Relaxed structures from a DFT study of these cases:
- a single Ag adatom on Ru(0001)
- a 2-atom Ag cluster on Ru(0001)
- a 3-atom Ag cluster on Ru(0001)
- a 4-atom Ag cluster on Ru(0001)
- a 5-atom Ag cluster on Ru(0001)
- a 6-atom Ag cluster on Ru(0001)

They can include metastable forms and reference structures, such as a clean host or a free molecule. Learned potentials proposed many of the starting structures, and made any amorphous part.

A slab (Ag4Ru64), relaxed in PBEsol with the first 32 atoms held:
68
Lattice="10.7644 0 0 5.3822 9.3222 0 0 0 24.8492" pbc="T T F"
Ru 0 0 1.996
Ru 2.692 0 1.996
Ru 5.382 0 1.996
Ru 8.073 0 1.996
Ru 1.345 2.33 1.996
Ru 4.037 2.33 1.996
Ru 6.728 2.33 1.996
Ru 9.419 2.33 1.996
Ru 2.692 4.662 1.996
Ru 5.382 4.662 1.996
Ru 8.073 4.662 1.996
Ru 10.764 4.662 1.996
Ru 4.037 6.992 1.996
Ru 6.728 6.992 1.996
Ru 9.419 6.992 1.996
Ru 12.11 6.992 1.996
Ru 2.692 1.554 4.119
Ru 5.382 1.554 4.119
Ru 8.073 1.554 4.119
Ru 10.764 1.554 4.119
Ru 4.037 3.884 4.119
Ru 6.728 3.884 4.119
Ru 9.419 3.884 4.119
Ru 12.11 3.884 4.119
Ru 5.382 6.215 4.119
Ru 8.073 6.215 4.119
Ru 10.764 6.215 4.119
Ru 13.456 6.215 4.119
Ru 6.728 8.546 4.119
Ru 9.419 8.546 4.119
Ru 12.11 8.546 4.119
Ru 14.801 8.546 4.119
Ru 2.691 0 6.233
Ru 1.351 2.331 6.231
Ru 4.03 2.331 6.232
Ru 6.718 2.325 6.227
Ru 9.427 2.325 6.227
Ru 5.378 4.663 6.24
Ru 8.072 4.671 6.227
Ru 10.767 4.663 6.24
Ru 13.455 4.665 6.245
Ru 6.724 6.996 6.231
Ru 9.422 6.996 6.232
Ru 12.113 6.989 6.246
Ru 14.797 6.989 6.246
Ru 5.384 9.317 6.231
Ru 10.761 9.317 6.231
Ru 13.455 9.318 6.24
Ru 5.37 1.547 8.292
Ru 8.073 1.533 8.287
Ru 10.776 1.547 8.292
Ru 2.69 1.555 8.291
Ru 4.037 3.881 8.299
Ru 6.709 3.894 8.287
Ru 9.436 3.895 8.287
Ru 12.108 3.88 8.299
Ru 5.385 6.215 8.299
Ru 8.073 6.228 8.292
Ru 10.76 6.216 8.299
Ru 13.455 6.214 8.3
Ru 6.726 8.545 8.291
Ru 9.419 8.544 8.291
Ru 12.107 8.548 8.299
Ru 14.803 8.548 8.299
Ag 6.65 2.285 10.569
Ag 9.496 2.286 10.568
Ag 8.072 4.75 10.568
Ag 8.073 3.107 12.72

A slab (Ag5Ru64), relaxed in r2SCAN+rVV10 with the first 32 atoms held:
69
Lattice="10.7864 0 0 5.3932 9.3413 0 0 0 24.9" pbc="T T F"
Ru 0 0 2
Ru 2.697 0 2
Ru 5.393 0 2
Ru 8.09 0 2
Ru 1.348 2.335 2
Ru 4.045 2.335 2
Ru 6.742 2.335 2
Ru 9.438 2.335 2
Ru 2.697 4.671 2
Ru 5.393 4.671 2
Ru 8.09 4.671 2
Ru 10.786 4.671 2
Ru 4.045 7.006 2
Ru 6.742 7.006 2
Ru 9.438 7.006 2
Ru 12.135 7.006 2
Ru 2.697 1.557 4.127
Ru 5.393 1.557 4.127
Ru 8.09 1.557 4.127
Ru 10.786 1.557 4.127
Ru 4.045 3.892 4.127
Ru 6.742 3.892 4.127
Ru 9.438 3.892 4.127
Ru 12.135 3.892 4.127
Ru 5.393 6.228 4.127
Ru 8.09 6.228 4.127
Ru 10.786 6.228 4.127
Ru 13.483 6.228 4.127
Ru 6.742 8.563 4.127
Ru 9.438 8.563 4.127
Ru 12.135 8.563 4.127
Ru 14.831 8.563 4.127
Ru 5.391 0.005 6.239
Ru 6.742 2.346 6.236
Ru 5.389 4.676 6.239
Ru 8.095 4.67 6.232
Ru 4.052 7.005 6.236
Ru 6.737 7.011 6.239
Ru 9.431 7.005 6.237
Ru 0.007 0.005 6.257
Ru 2.695 0.006 6.255
Ru 8.099 0 6.251
Ru 1.351 2.337 6.267
Ru 4.042 2.337 6.255
Ru 9.448 2.338 6.26
Ru 2.698 4.667 6.257
Ru 10.791 4.665 6.259
Ru 12.142 7.003 6.25
Ru 2.7 1.557 8.316
Ru 5.377 1.58 8.306
Ru 8.112 1.578 8.304
Ru 10.788 1.554 8.317
Ru 4.048 3.897 8.311
Ru 6.745 3.925 8.289
Ru 9.434 3.897 8.314
Ru 12.139 3.896 8.317
Ru 5.391 6.231 8.301
Ru 8.065 6.212 8.289
Ru 10.782 6.201 8.303
Ru 13.512 6.21 8.302
Ru 14.863 8.55 8.303
Ru 6.741 8.561 8.311
Ru 9.411 8.569 8.306
Ru 12.148 8.557 8.306
Ag 5.329 0.038 10.637
Ag 8.196 0.019 10.608
Ag 6.76 2.461 10.577
Ag 9.343 6.927 10.577
Ag 12.175 6.908 10.609

A slab (Ag5Ru64), relaxed in r2SCAN+rVV10 with the first 32 atoms held:
69
Lattice="10.7864 0 0 5.3932 9.3413 0 0 0 24.9" pbc="T T F"
Ru 0 0 2
Ru 2.697 0 2
Ru 5.393 0 2
Ru 8.09 0 2
Ru 1.348 2.335 2
Ru 4.045 2.335 2
Ru 6.742 2.335 2
Ru 9.438 2.335 2
Ru 2.697 4.671 2
Ru 5.393 4.671 2
Ru 8.09 4.671 2
Ru 10.786 4.671 2
Ru 4.045 7.006 2
Ru 6.742 7.006 2
Ru 9.438 7.006 2
Ru 12.135 7.006 2
Ru 2.697 1.557 4.127
Ru 5.393 1.557 4.127
Ru 8.09 1.557 4.127
Ru 10.786 1.557 4.127
Ru 4.045 3.892 4.127
Ru 6.742 3.892 4.127
Ru 9.438 3.892 4.127
Ru 12.135 3.892 4.127
Ru 5.393 6.228 4.127
Ru 8.09 6.228 4.127
Ru 10.786 6.228 4.127
Ru 13.483 6.228 4.127
Ru 6.742 8.563 4.127
Ru 9.438 8.563 4.127
Ru 12.135 8.563 4.127
Ru 14.831 8.563 4.127
Ru 0.005 0.002 6.246
Ru 2.695 0.002 6.248
Ru 5.39 0.005 6.242
Ru 8.095 0.003 6.241
Ru 1.359 2.332 6.232
Ru 4.044 2.34 6.248
Ru 6.738 2.344 6.247
Ru 9.443 2.341 6.245
Ru 2.7 4.67 6.246
Ru 10.787 4.668 6.245
Ru 9.431 7.009 6.248
Ru 12.137 7.005 6.241
Ru 5.399 4.673 6.26
Ru 8.088 4.674 6.256
Ru 4.053 7.004 6.25
Ru 6.745 7.004 6.26
Ru 2.699 1.558 8.295
Ru 5.38 1.573 8.301
Ru 8.093 1.589 8.306
Ru 10.811 1.571 8.288
Ru 4.043 3.894 8.311
Ru 6.741 3.888 8.319
Ru 9.448 3.889 8.318
Ru 12.136 3.868 8.287
Ru 5.395 6.229 8.318
Ru 8.095 6.233 8.319
Ru 10.762 6.212 8.306
Ru 13.506 6.213 8.308
Ru 6.741 8.567 8.311
Ru 9.42 8.569 8.301
Ru 12.124 8.571 8.309
Ru 14.858 8.554 8.308
Ag 6.705 0.878 10.619
Ag 9.541 0.862 10.583
Ag 12.119 5.322 10.583
Ag 13.554 7.746 10.649
Ag 10.684 7.768 10.618

A slab (Ag5Ru64), relaxed in r2SCAN+rVV10 with the first 32 atoms held:
69
Lattice="10.7864 0 0 5.3932 9.3413 0 0 0 24.9" pbc="T T F"
Ru 0 0 2
Ru 2.697 0 2
Ru 5.393 0 2
Ru 8.09 0 2
Ru 1.348 2.335 2
Ru 4.045 2.335 2
Ru 6.742 2.335 2
Ru 9.438 2.335 2
Ru 2.697 4.671 2
Ru 5.393 4.671 2
Ru 8.09 4.671 2
Ru 10.786 4.671 2
Ru 4.045 7.006 2
Ru 6.742 7.006 2
Ru 9.438 7.006 2
Ru 12.135 7.006 2
Ru 2.697 1.557 4.127
Ru 5.393 1.557 4.127
Ru 8.09 1.557 4.127
Ru 10.786 1.557 4.127
Ru 4.045 3.892 4.127
Ru 6.742 3.892 4.127
Ru 9.438 3.892 4.127
Ru 12.135 3.892 4.127
Ru 5.393 6.228 4.127
Ru 8.09 6.228 4.127
Ru 10.786 6.228 4.127
Ru 13.483 6.228 4.127
Ru 6.742 8.563 4.127
Ru 9.438 8.563 4.127
Ru 12.135 8.563 4.127
Ru 14.831 8.563 4.127
Ru 0.008 0.013 6.238
Ru 5.388 0.007 6.245
Ru 8.082 0.002 6.248
Ru 4.048 2.327 6.245
Ru 2.696 4.666 6.248
Ru 5.391 4.663 6.248
Ru 6.756 7.006 6.238
Ru 12.13 7.008 6.248
Ru 14.821 7 6.228
Ru 2.696 0 6.252
Ru 1.35 2.34 6.25
Ru 6.739 2.334 6.263
Ru 9.436 2.341 6.251
Ru 8.094 4.666 6.251
Ru 10.784 4.669 6.253
Ru 9.443 7.006 6.251
Ru 8.091 1.548 8.323
Ru 2.697 1.559 8.31
Ru 5.391 1.556 8.309
Ru 10.79 1.572 8.314
Ru 4.041 3.887 8.31
Ru 6.735 3.898 8.323
Ru 9.436 3.891 8.312
Ru 12.138 3.889 8.315
Ru 5.401 6.211 8.271
Ru 8.105 6.223 8.314
Ru 10.785 6.232 8.315
Ru 13.467 6.218 8.314
Ru 6.754 8.57 8.311
Ru 9.441 8.562 8.31
Ru 12.128 8.562 8.31
Ru 14.82 8.578 8.271
Ag 10.653 0.014 10.6
Ag 4.168 5.427 10.61
Ag 6.687 6.884 10.6
Ag 13.526 7.902 10.61
Ag 4.72 7.396 12.467

A slab (Ag5Ru64), relaxed in RPBE with the first 32 atoms held:
69
Lattice="10.9376 0 0 5.4688 9.4723 0 0 0 25.2491" pbc="T T F"
Ru 0 0 2.028
Ru 2.735 0 2.028
Ru 5.469 0 2.028
Ru 8.203 0 2.028
Ru 1.367 2.368 2.028
Ru 4.102 2.368 2.028
Ru 6.837 2.368 2.028
Ru 9.57 2.368 2.028
Ru 2.735 4.737 2.028
Ru 5.469 4.737 2.028
Ru 8.203 4.737 2.028
Ru 10.937 4.737 2.028
Ru 4.102 7.104 2.028
Ru 6.836 7.104 2.028
Ru 9.57 7.104 2.028
Ru 12.305 7.104 2.028
Ru 2.735 1.579 4.185
Ru 5.469 1.579 4.185
Ru 8.203 1.579 4.185
Ru 10.937 1.579 4.185
Ru 4.102 3.947 4.185
Ru 6.836 3.947 4.185
Ru 9.57 3.947 4.185
Ru 12.305 3.947 4.185
Ru 5.469 6.315 4.185
Ru 8.203 6.315 4.185
Ru 10.937 6.315 4.185
Ru 13.672 6.315 4.185
Ru 6.837 8.683 4.185
Ru 9.57 8.683 4.185
Ru 12.305 8.683 4.185
Ru 15.039 8.683 4.185
Ru 0.001 -0.001 6.332
Ru 2.73 0.001 6.333
Ru 5.464 0.002 6.331
Ru 8.203 0 6.333
Ru 1.375 2.362 6.318
Ru 4.098 2.371 6.333
Ru 6.831 2.374 6.335
Ru 9.572 2.37 6.331
Ru 2.734 4.734 6.332
Ru 5.472 4.737 6.345
Ru 8.198 4.738 6.34
Ru 10.935 4.732 6.331
Ru 4.105 7.101 6.34
Ru 6.836 7.1 6.345
Ru 9.562 7.104 6.335
Ru 12.304 7.103 6.333
Ru 2.734 1.578 8.403
Ru 5.455 1.595 8.412
Ru 8.205 1.61 8.425
Ru 10.96 1.592 8.396
Ru 4.098 3.947 8.418
Ru 6.833 3.942 8.428
Ru 9.576 3.943 8.424
Ru 12.304 3.92 8.396
Ru 5.47 6.314 8.427
Ru 8.205 6.319 8.428
Ru 10.911 6.296 8.425
Ru 13.692 6.298 8.428
Ru 6.833 8.685 8.418
Ru 9.549 8.686 8.412
Ru 12.288 8.692 8.434
Ru 15.063 8.673 8.428
Ag 6.789 0.924 10.81
Ag 9.711 0.89 10.774
Ag 12.288 5.352 10.775
Ag 13.753 7.846 10.839
Ag 10.797 7.865 10.809

A slab (Ag5Ru64), relaxed in PBEsol with the first 32 atoms held:
69
Lattice="10.7644 0 0 5.3822 9.3222 0 0 0 24.8492" pbc="T T F"
Ru 0 0 1.996
Ru 2.692 0 1.996
Ru 5.382 0 1.996
Ru 8.073 0 1.996
Ru 1.345 2.33 1.996
Ru 4.037 2.33 1.996
Ru 6.728 2.33 1.996
Ru 9.419 2.33 1.996
Ru 2.692 4.662 1.996
Ru 5.382 4.662 1.996
Ru 8.073 4.662 1.996
Ru 10.764 4.662 1.996
Ru 4.037 6.992 1.996
Ru 6.728 6.992 1.996
Ru 9.419 6.992 1.996
Ru 12.11 6.992 1.996
Ru 2.692 1.554 4.119
Ru 5.382 1.554 4.119
Ru 8.073 1.554 4.119
Ru 10.764 1.554 4.119
Ru 4.037 3.884 4.119
Ru 6.728 3.884 4.119
Ru 9.419 3.884 4.119
Ru 12.11 3.884 4.119
Ru 5.382 6.215 4.119
Ru 8.073 6.215 4.119
Ru 10.764 6.215 4.119
Ru 13.456 6.215 4.119
Ru 6.728 8.546 4.119
Ru 9.419 8.546 4.119
Ru 12.11 8.546 4.119
Ru 14.801 8.546 4.119
Ru 0.002 0 6.234
Ru 2.687 0.001 6.235
Ru 5.377 0.003 6.231
Ru 8.075 0.001 6.229
Ru 1.353 2.325 6.221
Ru 4.033 2.333 6.235
Ru 6.722 2.338 6.235
Ru 9.421 2.334 6.233
Ru 2.692 4.658 6.233
Ru 5.385 4.662 6.246
Ru 8.07 4.663 6.243
Ru 10.762 4.656 6.232
Ru 4.042 6.988 6.238
Ru 6.728 6.988 6.247
Ru 9.409 6.992 6.235
Ru 12.109 6.989 6.229
Ru 2.691 1.553 8.279
Ru 5.368 1.569 8.288
Ru 8.073 1.586 8.293
Ru 10.786 1.566 8.274
Ru 4.033 3.884 8.295
Ru 6.724 3.88 8.303
Ru 9.425 3.88 8.303
Ru 12.11 3.859 8.274
Ru 5.383 6.214 8.301
Ru 8.075 6.219 8.303
Ru 10.736 6.198 8.293
Ru 13.478 6.199 8.294
Ru 6.726 8.548 8.295
Ru 9.398 8.549 8.288
Ru 14.826 8.533 8.294
Ru 12.097 8.552 8.296
Ag 9.509 0.846 10.544
Ag 12.096 5.324 10.544
Ag 6.692 0.866 10.581
Ag 13.517 7.733 10.614
Ag 10.67 7.753 10.581

A slab (Ag5Ru64), relaxed in RPBE with the first 32 atoms held:
69
Lattice="10.9376 0 0 5.4688 9.4723 0 0 0 25.2491" pbc="T T F"
Ru 0 0 2.028
Ru 2.735 0 2.028
Ru 5.469 0 2.028
Ru 8.203 0 2.028
Ru 1.367 2.368 2.028
Ru 4.102 2.368 2.028
Ru 6.837 2.368 2.028
Ru 9.57 2.368 2.028
Ru 2.735 4.737 2.028
Ru 5.469 4.737 2.028
Ru 8.203 4.737 2.028
Ru 10.937 4.737 2.028
Ru 4.102 7.104 2.028
Ru 6.836 7.104 2.028
Ru 9.57 7.104 2.028
Ru 12.305 7.104 2.028
Ru 2.735 1.579 4.185
Ru 5.469 1.579 4.185
Ru 8.203 1.579 4.185
Ru 10.937 1.579 4.185
Ru 4.102 3.947 4.185
Ru 6.836 3.947 4.185
Ru 9.57 3.947 4.185
Ru 12.305 3.947 4.185
Ru 5.469 6.315 4.185
Ru 8.203 6.315 4.185
Ru 10.937 6.315 4.185
Ru 13.672 6.315 4.185
Ru 6.837 8.683 4.185
Ru 9.57 8.683 4.185
Ru 12.305 8.683 4.185
Ru 15.039 8.683 4.185
Ru 0.007 0.012 6.327
Ru 2.734 0 6.339
Ru 5.463 0.007 6.331
Ru 8.197 0.002 6.336
Ru 1.369 2.373 6.336
Ru 4.105 2.36 6.332
Ru 6.834 2.367 6.347
Ru 9.569 2.374 6.336
Ru 2.733 4.732 6.335
Ru 5.467 4.73 6.335
Ru 8.208 4.732 6.336
Ru 10.935 4.735 6.337
Ru 6.85 7.104 6.327
Ru 9.575 7.104 6.336
Ru 12.3 7.106 6.335
Ru 15.03 7.099 6.319
Ru 2.736 1.581 8.42
Ru 5.467 1.578 8.419
Ru 8.203 1.572 8.432
Ru 10.941 1.592 8.425
Ru 4.098 3.942 8.422
Ru 9.569 3.946 8.421
Ru 12.307 3.944 8.424
Ru 6.83 3.95 8.432
Ru 5.479 6.298 8.392
Ru 8.216 6.312 8.425
Ru 10.936 6.319 8.424
Ru 13.656 6.306 8.43
Ru 6.845 8.689 8.428
Ru 9.573 8.683 8.42
Ru 12.299 8.682 8.422
Ru 15.03 8.7 8.393
Ag 10.806 0.037 10.795
Ag 4.22 5.481 10.8
Ag 6.802 6.972 10.795
Ag 13.693 8.019 10.8
Ag 4.784 7.498 12.77

A slab (Ag5Ru64), relaxed in PBEsol with the first 32 atoms held:
69
Lattice="10.7644 0 0 5.3822 9.3222 0 0 0 24.8492" pbc="T T F"
Ru 0 0 1.996
Ru 2.692 0 1.996
Ru 5.382 0 1.996
Ru 8.073 0 1.996
Ru 1.345 2.33 1.996
Ru 4.037 2.33 1.996
Ru 6.728 2.33 1.996
Ru 9.419 2.33 1.996
Ru 2.692 4.662 1.996
Ru 5.382 4.662 1.996
Ru 8.073 4.662 1.996
Ru 10.764 4.662 1.996
Ru 4.037 6.992 1.996
Ru 6.728 6.992 1.996
Ru 9.419 6.992 1.996
Ru 12.11 6.992 1.996
Ru 2.692 1.554 4.119
Ru 5.382 1.554 4.119
Ru 8.073 1.554 4.119
Ru 10.764 1.554 4.119
Ru 4.037 3.884 4.119
Ru 6.728 3.884 4.119
Ru 9.419 3.884 4.119
Ru 12.11 3.884 4.119
Ru 5.382 6.215 4.119
Ru 8.073 6.215 4.119
Ru 10.764 6.215 4.119
Ru 13.456 6.215 4.119
Ru 6.728 8.546 4.119
Ru 9.419 8.546 4.119
Ru 12.11 8.546 4.119
Ru 14.801 8.546 4.119
Ru 0.008 0.013 6.225
Ru 2.691 0 6.239
Ru 5.377 0.007 6.233
Ru 8.066 0.003 6.235
Ru 1.348 2.335 6.237
Ru 4.04 2.322 6.234
Ru 6.726 2.329 6.25
Ru 9.416 2.336 6.239
Ru 2.689 4.656 6.236
Ru 5.381 4.654 6.234
Ru 8.077 4.656 6.239
Ru 10.762 4.66 6.239
Ru 6.743 6.992 6.225
Ru 9.424 6.991 6.238
Ru 12.105 6.993 6.236
Ru 14.791 6.986 6.215
Ru 8.074 1.546 8.308
Ru 2.693 1.556 8.295
Ru 5.38 1.553 8.294
Ru 10.768 1.569 8.3
Ru 4.033 3.879 8.297
Ru 6.721 3.888 8.308
Ru 9.417 3.883 8.296
Ru 12.112 3.881 8.299
Ru 5.389 6.199 8.255
Ru 8.088 6.21 8.3
Ru 10.762 6.219 8.299
Ru 13.439 6.205 8.301
Ru 9.422 8.546 8.295
Ru 12.103 8.545 8.297
Ru 6.741 8.553 8.297
Ru 14.791 8.56 8.255
Ag 10.628 0.003 10.564
Ag 4.163 5.428 10.573
Ag 6.662 6.873 10.564
Ag 13.509 7.883 10.573
Ag 4.71 7.381 12.427

A slab (Ag6Ru64), relaxed in r2SCAN+rVV10 with the first 32 atoms held:
70
Lattice="10.7864 0 0 5.3932 9.3413 0 0 0 24.9" pbc="T T F"
Ru 0 0 2
Ru 2.697 0 2
Ru 5.393 0 2
Ru 8.09 0 2
Ru 1.348 2.335 2
Ru 4.045 2.335 2
Ru 6.742 2.335 2
Ru 9.438 2.335 2
Ru 2.697 4.671 2
Ru 5.393 4.671 2
Ru 8.09 4.671 2
Ru 10.786 4.671 2
Ru 4.045 7.006 2
Ru 6.742 7.006 2
Ru 9.438 7.006 2
Ru 12.135 7.006 2
Ru 2.697 1.557 4.127
Ru 5.393 1.557 4.127
Ru 8.09 1.557 4.127
Ru 10.786 1.557 4.127
Ru 4.045 3.892 4.127
Ru 6.742 3.892 4.127
Ru 9.438 3.892 4.127
Ru 12.135 3.892 4.127
Ru 5.393 6.228 4.127
Ru 8.09 6.228 4.127
Ru 10.786 6.228 4.127
Ru 13.483 6.228 4.127
Ru 6.742 8.563 4.127
Ru 9.438 8.563 4.127
Ru 12.135 8.563 4.127
Ru 14.831 8.563 4.127
Ru 0.002 0.002 6.218
Ru 2.698 0.004 6.245
Ru 8.093 0.004 6.245
Ru 1.352 2.335 6.245
Ru 9.439 2.335 6.245
Ru 10.788 4.67 6.242
Ru 4.05 7.008 6.245
Ru 6.741 7.007 6.245
Ru 9.438 7.009 6.242
Ru 12.139 7.009 6.242
Ru 5.396 0.01 6.251
Ru 4.051 2.339 6.263
Ru 6.74 2.339 6.262
Ru 2.707 4.668 6.251
Ru 5.395 4.668 6.262
Ru 8.084 4.668 6.251
Ru 10.788 1.53 8.282
Ru 2.691 1.554 8.318
Ru 5.395 1.557 8.32
Ru 8.1 1.554 8.318
Ru 4.046 3.894 8.32
Ru 6.744 3.894 8.32
Ru 9.418 3.878 8.306
Ru 12.159 3.878 8.306
Ru 5.395 6.238 8.318
Ru 8.067 6.217 8.306
Ru 10.789 6.229 8.307
Ru 13.509 6.217 8.306
Ru 6.719 8.578 8.282
Ru 9.438 8.591 8.307
Ru 12.139 8.591 8.306
Ru 14.858 8.579 8.282
Ag 10.787 2.977 10.581
Ag 7.973 7.856 10.581
Ag 13.605 7.854 10.581
Ag 9.356 5.402 10.65
Ag 12.22 5.401 10.651
Ag 10.789 7.883 10.651

A slab (Ag6Ru64), relaxed in r2SCAN+rVV10 with the first 32 atoms held:
70
Lattice="10.7864 0 0 5.3932 9.3413 0 0 0 24.9" pbc="T T F"
Ru 0 0 2
Ru 2.697 0 2
Ru 5.393 0 2
Ru 8.09 0 2
Ru 1.348 2.335 2
Ru 4.045 2.335 2
Ru 6.742 2.335 2
Ru 9.438 2.335 2
Ru 2.697 4.671 2
Ru 5.393 4.671 2
Ru 8.09 4.671 2
Ru 10.786 4.671 2
Ru 4.045 7.006 2
Ru 6.742 7.006 2
Ru 9.438 7.006 2
Ru 12.135 7.006 2
Ru 2.697 1.557 4.127
Ru 5.393 1.557 4.127
Ru 8.09 1.557 4.127
Ru 10.786 1.557 4.127
Ru 4.045 3.892 4.127
Ru 6.742 3.892 4.127
Ru 9.438 3.892 4.127
Ru 12.135 3.892 4.127
Ru 5.393 6.228 4.127
Ru 8.09 6.228 4.127
Ru 10.786 6.228 4.127
Ru 13.483 6.228 4.127
Ru 6.742 8.563 4.127
Ru 9.438 8.563 4.127
Ru 12.135 8.563 4.127
Ru 14.831 8.563 4.127
Ru 8.084 0.004 6.242
Ru 4.052 2.333 6.249
Ru 9.435 2.333 6.248
Ru 12.132 2.337 6.242
Ru 13.483 4.678 6.239
Ru 4.048 7.002 6.243
Ru 12.136 7.014 6.231
Ru 8.094 9.338 6.25
Ru 10.792 9.34 6.235
Ru 16.173 9.34 6.246
Ru 6.745 2.338 6.256
Ru 5.398 4.673 6.26
Ru 8.085 4.672 6.262
Ru 10.781 4.672 6.253
Ru 6.743 6.999 6.261
Ru 9.434 7.003 6.252
Ru 2.712 1.548 8.306
Ru 5.422 1.542 8.3
Ru 8.09 1.558 8.31
Ru 10.758 1.554 8.309
Ru 4.068 3.911 8.303
Ru 6.741 3.888 8.315
Ru 9.411 3.883 8.305
Ru 12.123 3.909 8.311
Ru 5.387 6.231 8.318
Ru 8.096 6.228 8.322
Ru 10.784 6.262 8.297
Ru 13.488 6.263 8.293
Ru 6.737 8.536 8.304
Ru 9.466 8.545 8.297
Ru 14.803 8.549 8.293
Ru 12.132 8.562 8.299
Ag 4.173 2.346 10.607
Ag 10.674 4.771 10.587
Ag 13.526 4.793 10.605
Ag 8.144 9.234 10.609
Ag 16.095 9.249 10.582
Ag 12.097 2.344 10.679

A slab (Ag6Ru64), relaxed in r2SCAN+rVV10 with the first 32 atoms held:
70
Lattice="10.7864 0 0 5.3932 9.3413 0 0 0 24.9" pbc="T T F"
Ru 0 0 2
Ru 2.697 0 2
Ru 5.393 0 2
Ru 8.09 0 2
Ru 1.348 2.335 2
Ru 4.045 2.335 2
Ru 6.742 2.335 2
Ru 9.438 2.335 2
Ru 2.697 4.671 2
Ru 5.393 4.671 2
Ru 8.09 4.671 2
Ru 10.786 4.671 2
Ru 4.045 7.006 2
Ru 6.742 7.006 2
Ru 9.438 7.006 2
Ru 12.135 7.006 2
Ru 2.697 1.557 4.127
Ru 5.393 1.557 4.127
Ru 8.09 1.557 4.127
Ru 10.786 1.557 4.127
Ru 4.045 3.892 4.127
Ru 6.742 3.892 4.127
Ru 9.438 3.892 4.127
Ru 12.135 3.892 4.127
Ru 5.393 6.228 4.127
Ru 8.09 6.228 4.127
Ru 10.786 6.228 4.127
Ru 13.483 6.228 4.127
Ru 6.742 8.563 4.127
Ru 9.438 8.563 4.127
Ru 12.135 8.563 4.127
Ru 14.831 8.563 4.127
Ru 12.135 2.338 6.242
Ru 6.741 2.352 6.229
Ru 2.694 4.657 6.242
Ru 5.387 4.681 6.245
Ru 8.096 4.681 6.245
Ru 10.788 4.657 6.242
Ru 4.047 7.003 6.249
Ru 9.436 7.003 6.249
Ru 10.785 9.336 6.245
Ru 13.484 9.336 6.246
Ru 0.003 0.002 6.255
Ru 2.693 0.002 6.255
Ru 4.042 2.332 6.254
Ru 9.441 2.332 6.254
Ru 6.741 7.005 6.255
Ru 12.135 7.01 6.251
Ru 2.69 1.553 8.318
Ru 5.401 1.582 8.285
Ru 8.081 1.582 8.285
Ru 10.793 1.553 8.318
Ru 4.046 3.889 8.314
Ru 6.741 3.941 8.282
Ru 9.437 3.889 8.315
Ru 12.134 3.891 8.298
Ru 5.381 6.23 8.319
Ru 8.103 6.23 8.319
Ru 10.785 6.197 8.29
Ru 13.485 6.197 8.29
Ru 12.134 8.543 8.322
Ru 6.741 8.568 8.32
Ru 9.418 8.557 8.32
Ru 14.852 8.557 8.32
Ag 4.253 0.879 10.624
Ag 9.224 0.877 10.625
Ag 6.742 2.547 10.571
Ag 10.667 7.55 10.614
Ag 13.591 7.551 10.614
Ag 6.736 0.177 11.785

A slab (Ag6Ru64), relaxed in r2SCAN+rVV10 with the first 32 atoms held:
70
Lattice="10.7864 0 0 5.3932 9.3413 0 0 0 24.9" pbc="T T F"
Ru 0 0 2
Ru 2.697 0 2
Ru 5.393 0 2
Ru 8.09 0 2
Ru 1.348 2.335 2
Ru 4.045 2.335 2
Ru 6.742 2.335 2
Ru 9.438 2.335 2
Ru 2.697 4.671 2
Ru 5.393 4.671 2
Ru 8.09 4.671 2
Ru 10.786 4.671 2
Ru 4.045 7.006 2
Ru 6.742 7.006 2
Ru 9.438 7.006 2
Ru 12.135 7.006 2
Ru 2.697 1.557 4.127
Ru 5.393 1.557 4.127
Ru 8.09 1.557 4.127
Ru 10.786 1.557 4.127
Ru 4.045 3.892 4.127
Ru 6.742 3.892 4.127
Ru 9.438 3.892 4.127
Ru 12.135 3.892 4.127
Ru 5.393 6.228 4.127
Ru 8.09 6.228 4.127
Ru 10.786 6.228 4.127
Ru 13.483 6.228 4.127
Ru 6.742 8.563 4.127
Ru 9.438 8.563 4.127
Ru 12.135 8.563 4.127
Ru 14.831 8.563 4.127
Ru 5.389 0.003 6.244
Ru 4.029 2.345 6.238
Ru 6.736 2.338 6.244
Ru 9.438 2.344 6.246
Ru 6.754 6.999 6.23
Ru 12.127 7.002 6.246
Ru 13.489 9.338 6.234
Ru 2.704 0.003 6.251
Ru 1.348 2.335 6.257
Ru 2.696 4.671 6.257
Ru 5.394 4.663 6.251
Ru 8.092 4.673 6.251
Ru 10.787 4.671 6.252
Ru 4.048 7.007 6.257
Ru 9.437 7.003 6.251
Ru 5.394 9.338 6.257
Ru 2.693 1.551 8.31
Ru 5.362 1.574 8.276
Ru 8.063 1.565 8.288
Ru 10.796 1.577 8.316
Ru 4.048 3.898 8.31
Ru 6.741 3.886 8.319
Ru 9.444 3.902 8.322
Ru 12.132 3.894 8.315
Ru 5.433 6.202 8.288
Ru 8.088 6.228 8.307
Ru 10.782 6.217 8.321
Ru 13.471 6.21 8.316
Ru 6.784 8.541 8.288
Ru 9.443 8.568 8.319
Ru 12.114 8.582 8.288
Ru 14.846 8.554 8.326
Ag 6.53 0.906 10.582
Ag 9.249 2.205 10.617
Ag 4.197 6.772 10.601
Ag 12.151 7.233 10.617
Ag 5.669 9.32 10.601
Ag 14.004 9.038 11.714
